Relaxed surfaces of CuScCr4S8 (F-43m)

Miller indices refer to the conventional cell with roughly a = 10.0 Å. A slab's termination, or an adsorbate's site, needn't be the most stable one. Unless it was free, the lattice is the bulk crystal's, which may come from another functional.

A (100) slab (24 Cr, 6 Cu, 48 S and 6 Sc atoms, net moment 72 μB), relaxed in r2SCAN with the first 30 atoms held:
84
Lattice="7.1426 0 0 0 14.2852 0 0 0 30.0517" pbc="T T F"
Cu 3.571 3.571 12.501
Cu 3.571 10.714 12.501
S 0 1.599 13.631
S 0 5.544 13.631
S 0 8.742 13.631
S 0 12.686 13.631
Cr 1.836 0 13.798
Cr 5.307 0 13.798
Cr 1.836 7.143 13.798
Cr 5.307 7.143 13.798
S 3.571 1.661 13.852
S 3.571 5.482 13.852
S 3.571 8.803 13.852
S 3.571 12.624 13.852
Sc 0 3.571 15.026
Sc 0 10.714 15.026
S 1.911 0 16.2
S 5.232 0 16.2
S 1.911 7.143 16.2
S 5.232 7.143 16.2
Cr 3.571 1.736 16.253
Cr 3.571 5.407 16.253
Cr 3.571 8.878 16.253
Cr 3.571 12.549 16.253
S 1.972 3.571 16.421
S 5.17 3.571 16.421
S 1.972 10.714 16.421
S 5.17 10.714 16.421
Cu 0 0 17.551
Cu 0 7.143 17.551
S 3.571 5.159 8.435
S 3.571 9.126 8.436
S 3.571 2.042 8.471
S 3.571 12.243 8.471
Cu 0 0 8.78
S 0 2.1 8.777
S 0 12.185 8.777
Cr 1.811 3.639 8.916
Cr 5.332 3.639 8.916
S 0 5.198 8.855
S 0 9.087 8.854
Cr 1.811 10.646 8.915
Cr 5.331 10.646 8.915
Sc 3.571 0 9.772
Sc 3.571 7.142 9.812
Cr 0 1.852 11.231
S 1.656 3.588 11.229
S 5.486 3.588 11.229
Cr 0 5.337 11.223
Cr 0 8.948 11.222
S 1.656 10.697 11.229
S 5.486 10.697 11.229
Cr 0 12.434 11.23
S 1.63 -0.001 11.325
S 5.512 -0.001 11.325
S 1.636 7.143 11.357
S 5.506 7.143 11.357
S 3.571 1.94 18.693
S 3.571 5.2 18.695
S 3.571 9.077 18.729
S 3.571 12.352 18.726
S 0 1.921 18.824
Cr 1.752 3.571 18.827
Cr 5.391 3.571 18.827
S 0 5.221 18.824
S 0 9.051 18.821
Cr 1.735 10.714 18.823
Cr 5.408 10.714 18.823
S 0 12.377 18.821
Sc 3.571 0.037 20.26
Sc 3.571 7.105 20.259
Cr 0 1.839 21.141
Cr 0 5.303 21.141
Cr 0 8.821 21.132
Cr 0 12.607 21.132
S 1.606 3.571 21.2
S 5.537 3.571 21.2
S 1.484 10.714 21.273
Cu 3.571 10.714 21.297
S 5.659 10.714 21.273
S 1.559 0.021 21.601
S 5.584 0.021 21.601
S 1.558 7.121 21.601
S 5.584 7.121 21.601

A (110) slab (12 Cr, 3 Cu, 24 S and 3 Sc atoms, net moment 36 μB), relaxed in r2SCAN:
42
Lattice="7.1426 0 0 0 10.1011 0 0 0 25.9873" pbc="T T F"
S 0 6 7.298
S 0 1.504 7.826
Cr 0 3.897 8.001
Sc 0 7.525 9.182
S 1.924 9.023 9.372
S 5.219 9.023 9.372
Cr 1.594 1.229 9.549
Cr 5.548 1.229 9.549
S 1.695 3.644 9.533
S 5.448 3.644 9.533
Cu 3.571 4.765 9.95
S 3.571 1.149 10.932
Cr 3.571 8.838 11.148
S 0 1.386 11.215
Cr 0 3.803 11.243
S 0 6.239 11.352
S 3.571 6.459 11.361
Sc 3.571 2.456 12.994
S 1.647 3.962 12.994
S 5.496 3.962 12.994
Cr 1.811 6.428 12.994
Cr 5.331 6.428 12.994
S 1.947 8.8 12.994
S 5.195 8.8 12.994
Cu 0 10.02 12.994
S 0 6.239 14.636
S 3.571 6.459 14.626
Cr 0 3.803 14.744
S 0 1.386 14.773
Cr 3.571 8.838 14.839
S 3.571 1.149 15.056
Cu 3.571 4.765 16.037
Cr 1.594 1.229 16.439
Cr 5.548 1.229 16.439
S 1.695 3.644 16.454
S 5.448 3.644 16.454
S 1.924 9.023 16.615
S 5.219 9.023 16.615
Sc 0 7.525 16.806
Cr 0 3.897 17.987
S 0 1.504 18.161
S 0 6 18.69

A (100) slab (12 Cr, 3 Cu, 24 S and 3 Sc atoms, net moment 36 μB), relaxed in r2SCAN with the first 14 atoms held:
42
Lattice="7.1426 0 0 0 7.1426 0 0 0 28.9211" pbc="T T F"
Cu 3.571 3.571 12.501
S 1.599 0 13.631
S 5.544 0 13.631
Cr 0 1.836 13.798
Cr 0 5.307 13.798
S 1.661 3.571 13.852
S 5.482 3.571 13.852
Sc 3.571 0 15.026
S 0 1.911 16.2
S 0 5.232 16.2
Cr 1.736 3.571 16.253
Cr 5.407 3.571 16.253
S 3.571 1.972 16.421
S 3.571 5.17 16.421
S 2.01 3.571 8.424
S 5.133 3.571 8.424
S 2.07 0 8.742
S 5.073 0 8.742
Cr 3.571 1.843 8.912
Cr 3.571 5.299 8.912
Cu 0 0 9.206
Sc 0 3.571 9.771
S 3.571 1.665 11.237
S 3.571 5.478 11.237
Cr 1.862 0 11.251
Cr 5.28 0 11.251
S 0 1.624 11.29
S 0 5.518 11.29
Cu 0 0 17.523
S 1.929 3.571 18.686
S 5.214 3.571 18.686
S 1.918 0 18.808
S 5.224 0 18.808
Cr 3.571 1.755 18.839
Cr 3.571 5.388 18.839
Sc 0 3.571 20.287
Cr 1.799 0 21.119
Cr 5.343 0 21.119
S 3.571 1.597 21.188
S 3.571 5.546 21.188
S 0 1.543 21.583
S 0 5.6 21.583

A (311) slab (16 Cr, 4 Cu, 32 S and 4 Sc atoms, net moment 48 μB), relaxed in r2SCAN with the first 20 atoms held:
56
Lattice="7.1426 0 0 -3.5713 11.8446 0 0 0 27.8305" pbc="T T F"
Cr 3.571 1.017 11.976
S 1.972 2.748 12.607
S 5.17 2.748 12.607
S 0 8.765 12.7
S 3.571 8.727 12.926
Cu 0 6.461 13.107
Cr 3.571 4.337 13.541
Cr -1.736 10.245 13.456
Cr 1.736 10.245 13.456
Sc 0 2.154 13.869
S 0 11.769 14.116
S 1.911 5.885 14.329
S 5.232 5.885 14.329
S 3.571 11.619 14.289
Cr 3.571 7.477 15.021
S 3.571 3.381 15.746
S -1.972 9.209 15.653
S 1.972 9.209 15.653
S 0 3.343 15.971
Cu 3.571 1.077 16.153
Cr 0 3.502 7.856
S 1.668 4.884 8.296
S 5.475 4.884 8.296
Cr 0 6.408 9.159
S -1.568 8.188 9.441
S 1.568 8.188 9.441
S 0 2.266 9.725
S 3.571 2.242 9.859
Cr 1.816 3.761 10.461
Cr 5.326 3.761 10.461
Cr 0 9.602 10.544
Cu 0 0.19 10.572
Sc 3.571 7.627 10.714
S 3.571 5.201 11.248
S 0 5.268 11.163
S -1.622 11.245 11.265
S 1.622 11.245 11.265
Cr 1.767 4.873 16.566
Cr 5.375 4.873 16.566
Cr 3.571 10.832 16.572
S 3.571 6.32 17.107
Sc 0 8.715 17.106
S 0 6.341 17.218
S 1.671 0.6 17.349
S 5.472 0.6 17.349
Cr 0 2.279 18.143
Sc 3.571 2.478 18.42
Cu 3.571 8.01 18.35
S 1.644 3.895 18.744
S 5.499 3.895 18.744
S 3.571 10.041 18.88
S 0 9.861 19.248
Cr -1.752 11.509 19.476
Cr 1.752 11.509 19.476
S 0 1.039 20.176
S 3.571 0.979 20.366

A (210) slab (20 Cr, 5 Cu, 40 S and 5 Sc atoms, net moment 60 μB), relaxed in r2SCAN with the first 29 atoms held:
70
Lattice="10.1011 0 0 -5.0506 11.2934 0 0 0 27.677" pbc="T T F"
Sc 2.525 1.129 11.58
S -1.131 5.023 11.967
S 1.351 10.847 12.105
Cr 3.753 10.776 12.129
Cr 1.298 5.098 12.192
S -3.92 10.552 12.204
S 3.7 5.122 12.263
Cu 0 9.035 12.709
Cr 6.348 1.678 13.227
S 8.75 1.655 13.155
S 6.181 7.518 13.215
S 1.351 7.222 13.313
Cr 3.753 7.293 13.29
S 3.92 1.753 13.451
Sc -2.525 5.647 13.839
S 3.92 9.54 14.226
Cr 3.753 4 14.387
S 1.351 4.071 14.364
S 6.181 3.776 14.462
Cr -3.753 9.615 14.451
S -1.351 9.639 14.522
Cu 0 2.259 14.968
S 3.7 6.172 15.414
Cr 3.753 0.517 15.548
S 6.181 0.742 15.473
Cr 1.298 6.196 15.485
S 1.351 0.446 15.572
S -1.131 6.27 15.71
Sc 2.525 10.164 16.097
S 4.174 7.199 7.362
S -1.372 7.389 7.835
Cr 6.331 7.365 7.952
S 1.159 9.86 8.612
S -3.528 9.481 8.747
Cr -1.159 9.528 8.95
Sc 2.546 7.839 9.025
S 3.919 0.517 9.642
Cu 4.803 10.294 9.631
S 8.624 0.727 9.946
S 1.138 6.078 9.944
Cr 6.255 0.488 10.007
S 6.533 6.301 9.971
Cr -1.159 6.432 9.98
Cu 5.391 4.642 10.93
S 6.447 2.694 11.022
S 1.088 2.965 10.97
Cr -3.717 8.451 11.027
S -1.335 8.487 11.006
S 3.903 8.541 11.046
Cr 8.867 2.741 11.155
S 3.885 2.773 16.511
Cr -1.237 8.597 16.547
S -3.645 8.594 16.63
Cr 6.326 2.795 16.653
S 8.727 2.771 16.658
Cu 5.407 6.638 16.746
S 1.097 8.313 16.692
S -1.395 10.665 17.635
Cr -1.177 4.817 17.691
S 6.514 4.959 17.71
S 1.137 5.148 17.695
Cr -3.781 10.803 17.673
S 3.952 10.708 18
Sc 2.581 3.362 18.601
S 6.479 1.712 18.749
Cr 8.858 1.698 18.702
S 1.12 1.409 19.057
Cr 6.287 3.782 19.672
S -1.422 3.822 19.812
S 4.15 4.044 20.292
